Relaxed structures: P-3m1 CaI2(0001) on C2/c GdNbO4(22-1)

6 cells of CaI2(0001) on 2 of GdNbO4(22-1), with [1-100] along [102]; the film is strained by −0.6% and −3.2% in the plane and +1.7% along its normal. The learned potential PET-MAD placed the film on the substrate, for up to three pairs of terminations. DFT then relaxed up to 6 Å on each side of the interface, with the rest of the substrate held and the rest of the film rigid, and the same atoms of each slab alone.

The interface (18 Ca, 28 Gd, 36 I, 28 Nb and 112 O atoms), relaxed in r2SCAN+rVV10:
222
Lattice="-0.1828 7.6376 0 -13.0988 0 0 0 0 53.76" pbc="T T F"
O -9.09 3.936 6.537
O -2.541 3.936 6.537
O -12.957 4.342 7.628
O -6.408 4.342 7.628
O -10.662 6.435 7.563
O -4.112 6.435 7.563
O -13.055 0.102 7.781
O -6.506 0.102 7.781
Nb -8.753 4.041 8.221
Nb -2.204 4.041 8.221
Nb -12.342 6.059 8.184
Nb -5.793 6.059 8.184
Gd -8.766 0.118 8.398
Gd -2.217 0.118 8.398
Gd -12.243 2.279 8.413
Gd -5.694 2.279 8.413
O -7.957 2.295 8.675
O -1.408 2.295 8.675
O -8.199 5.814 8.947
O -1.65 5.814 8.947
O -10.478 3.638 8.96
O -3.929 3.638 8.96
O -10.744 0.738 9.466
O -4.195 0.738 9.466
O -12.179 5.771 10.02
O -5.63 5.771 10.02
O -12.552 2.625 10.529
O -6.002 2.625 10.529
O -8.275 0.483 10.574
O -1.726 0.483 10.574
O -8.522 3.975 10.896
O -1.973 3.975 10.896
Nb -7.745 2.271 11.127
Nb -1.195 2.271 11.127
Gd -10.864 4.182 11.183
Gd -4.315 4.182 11.183
Nb -10.607 0.352 11.307
Nb -4.058 0.352 11.307
Gd -7.573 6.049 11.262
Gd -1.024 6.049 11.262
O -9.972 6.286 11.649
O -3.422 6.286 11.649
O -12.324 0.06 11.925
O -5.775 0.06 11.925
O -10.02 2.086 11.885
O -3.47 2.086 11.885
O -12.787 4.548 12.473
O -6.237 4.548 12.473
O -7.508 1.981 12.921
O -0.958 1.981 12.921
O -10.285 4.435 13.519
O -3.736 4.435 13.519
O -7.98 6.495 13.487
O -1.431 6.495 13.487
O -10.33 0.254 13.745
O -3.781 0.254 13.745
Nb -9.709 6.18 14.076
Nb -3.159 6.18 14.076
Gd -12.711 0.455 14.163
Gd -6.162 0.455 14.163
Gd -9.41 2.366 14.209
Gd -2.861 2.366 14.209
Nb -12.596 4.279 14.296
Nb -6.046 4.279 14.296
O -11.791 2.567 14.627
O -5.242 2.567 14.627
O -7.775 3.963 14.884
O -1.225 3.963 14.884
O -12.019 6.023 14.853
O -5.47 6.023 14.853
O -8.065 0.84 15.451
O -1.515 0.84 15.451
O -9.518 5.91 15.899
O -2.968 5.91 15.899
O -12.112 0.727 16.497
O -5.563 0.727 16.497
O -9.807 2.788 16.466
O -3.258 2.788 16.466
O -12.34 4.184 16.724
O -5.791 4.184 16.724
Nb -11.536 2.472 17.055
Nb -4.986 2.472 17.055
Gd -8.172 4.385 17.141
Gd -1.623 4.385 17.141
Gd -11.42 6.296 17.188
Gd -4.871 6.296 17.188
Nb -7.873 0.571 17.275
Nb -1.324 0.571 17.275
O -7.252 6.497 17.606
O -0.702 6.497 17.606
O -7.297 2.316 17.832
O -0.748 2.316 17.832
O -9.602 0.255 17.863
O -3.053 0.255 17.863
O -10.074 4.77 18.43
O -3.525 4.77 18.43
O -11.345 2.202 18.878
O -4.795 2.202 18.878
O -11.817 6.717 19.445
O -5.268 6.717 19.445
O -7.573 4.657 19.476
O -1.023 4.657 19.476
O -7.618 0.476 19.702
O -1.069 0.476 19.702
Nb -6.996 6.402 20.033
Nb -0.447 6.402 20.033
Gd -9.999 0.677 20.12
Gd -3.45 0.677 20.12
Gd -6.698 2.588 20.166
Gd -0.148 2.588 20.166
Nb -9.883 4.5 20.253
Nb -3.334 4.5 20.253
O -9.079 2.789 20.584
O -2.529 2.789 20.584
O -11.612 4.185 20.842
O -5.062 4.185 20.842
O -9.307 6.245 20.81
O -2.757 6.245 20.81
O -11.901 1.062 21.408
O -5.352 1.062 21.408
O -6.805 6.132 21.857
O -0.256 6.132 21.857
O -7.074 2.956 22.435
O -0.534 2.953 22.441
O -9.395 0.965 22.458
O -2.849 0.98 22.481
O -9.625 4.381 22.681
O -3.074 4.391 22.679
Nb -8.799 2.69 23.044
Nb -2.252 2.703 23.072
Gd -12.022 4.61 23.081
Gd -5.454 4.627 23.081
Nb -11.678 0.775 23.214
Nb -5.12 0.802 23.217
Gd -8.727 6.51 23.162
Gd -2.182 6.512 23.178
O -11.082 6.712 23.467
O -4.527 6.734 23.495
O -6.848 0.441 23.832
O -0.311 0.435 23.842
O -11.124 2.531 23.796
O -4.569 2.559 23.816
O -7.408 4.907 24.292
O -0.903 4.893 24.316
O -8.658 2.315 24.875
O -2.111 2.341 24.911
O -11.41 4.822 25.354
O -4.784 4.9 25.412
O -9.116 7.023 25.41
O -2.607 7.053 25.483
O -11.424 0.719 25.721
O -4.903 0.738 25.7
Gd -7.195 0.783 26.003
Gd -0.603 0.801 26.024
Gd -10.637 2.882 26.025
Gd -4.063 2.935 26.064
Nb -7.265 4.631 26.125
Nb -10.859 6.567 26.09
Nb -4.325 6.654 26.146
Nb -0.682 4.628 26.152
O -12.908 2.951 26.544
O -6.367 2.981 26.492
O -13.132 6.344 26.641
O -8.948 4.284 26.711
O -6.594 6.322 26.686
O -2.356 4.346 26.804
O -10.534 6.466 27.778
O -4.099 6.816 27.916
I -1.624 1.063 29.196
I -6.768 0.912 29.363
I -4.4 3.993 29.358
I -12.895 4.732 29.64
I -10.722 1.175 29.67
I -8.662 4.677 29.82
Ca -4.323 7.01 30.11
Ca -2.053 3.374 31.287
Ca -13.047 7.299 31.312
Ca -6.485 3.315 31.506
Ca -8.774 7.232 31.461
Ca -10.817 3.507 31.639
I -2.375 6.053 32.677
I -4.18 1.816 32.812
I -6.302 6.045 32.851
I -13.076 2.12 33.215
I -8.622 2.086 33.331
I -10.985 6.09 33.293
I -10.836 0.854 36.58
I -6.47 0.854 36.58
I -2.103 0.854 36.58
I -13.111 4.672 36.58
I -8.744 4.672 36.58
I -4.378 4.672 36.58
Ca -10.911 3.393 38.396
Ca -6.545 3.393 38.396
Ca -2.179 3.393 38.396
Ca -13.186 7.212 38.396
Ca -8.819 7.212 38.396
Ca -4.453 7.212 38.396
I -13.078 2.113 40.213
I -8.712 2.113 40.213
I -4.346 2.113 40.213
I -10.986 5.932 40.213
I -6.62 5.932 40.213
I -2.254 5.932 40.213
I -10.881 0.833 43.686
I -6.515 0.833 43.686
I -2.149 0.833 43.686
I -13.156 4.652 43.686
I -8.789 4.652 43.686
I -4.423 4.652 43.686
Ca -10.959 3.373 45.499
Ca -6.593 3.373 45.499
Ca -2.227 3.373 45.499
Ca -13.234 7.192 45.499
Ca -8.868 7.192 45.499
Ca -4.501 7.192 45.499
I -13.13 2.092 47.304
I -8.763 2.092 47.304
I -4.397 2.092 47.304
I -11.038 5.91 47.304
I -6.672 5.91 47.304
I -2.305 5.91 47.304

The strained slab of P-3m1 CaI2(0001) alone (18 Ca and 36 I atoms), relaxed in r2SCAN+rVV10:
54
Lattice="-0.1828 7.6376 0 -13.0988 0 0 0 0 32" pbc="T T F"
I -10.758 0.891 7.095
I -6.392 0.886 7.098
I -2.026 0.89 7.096
I -13.033 4.708 7.096
I -8.669 4.706 7.097
I -4.303 4.71 7.099
Ca -10.838 3.428 8.905
Ca -6.472 3.426 8.906
Ca -2.105 3.431 8.903
Ca -13.111 7.248 8.903
Ca -8.747 7.245 8.905
Ca -4.376 7.246 8.908
I -13.006 2.148 10.717
I -8.642 2.148 10.718
I -4.274 2.152 10.717
I -10.916 5.967 10.717
I -6.55 5.968 10.717
I -2.178 5.964 10.716
I -10.825 0.857 14.18
I -6.459 0.857 14.18
I -2.092 0.857 14.18
I -13.1 4.676 14.18
I -8.733 4.676 14.18
I -4.367 4.676 14.18
Ca -10.9 3.396 15.997
Ca -6.534 3.396 15.997
Ca -2.168 3.396 15.997
Ca -13.175 7.215 15.997
Ca -8.809 7.215 15.997
Ca -4.442 7.215 15.997
I -13.067 2.117 17.813
I -8.701 2.117 17.813
I -4.335 2.117 17.813
I -10.976 5.936 17.813
I -6.609 5.936 17.813
I -2.243 5.936 17.813
I -10.87 0.836 21.287
I -6.504 0.836 21.287
I -2.138 0.836 21.287
I -13.145 4.655 21.287
I -8.778 4.655 21.287
I -4.412 4.655 21.287
Ca -10.948 3.376 23.099
Ca -6.582 3.376 23.099
Ca -2.216 3.376 23.099
Ca -13.223 7.195 23.099
Ca -8.857 7.195 23.099
Ca -4.49 7.195 23.099
I -13.119 2.095 24.905
I -8.752 2.095 24.905
I -4.386 2.095 24.905
I -11.027 5.914 24.905
I -6.661 5.914 24.905
I -2.295 5.914 24.905
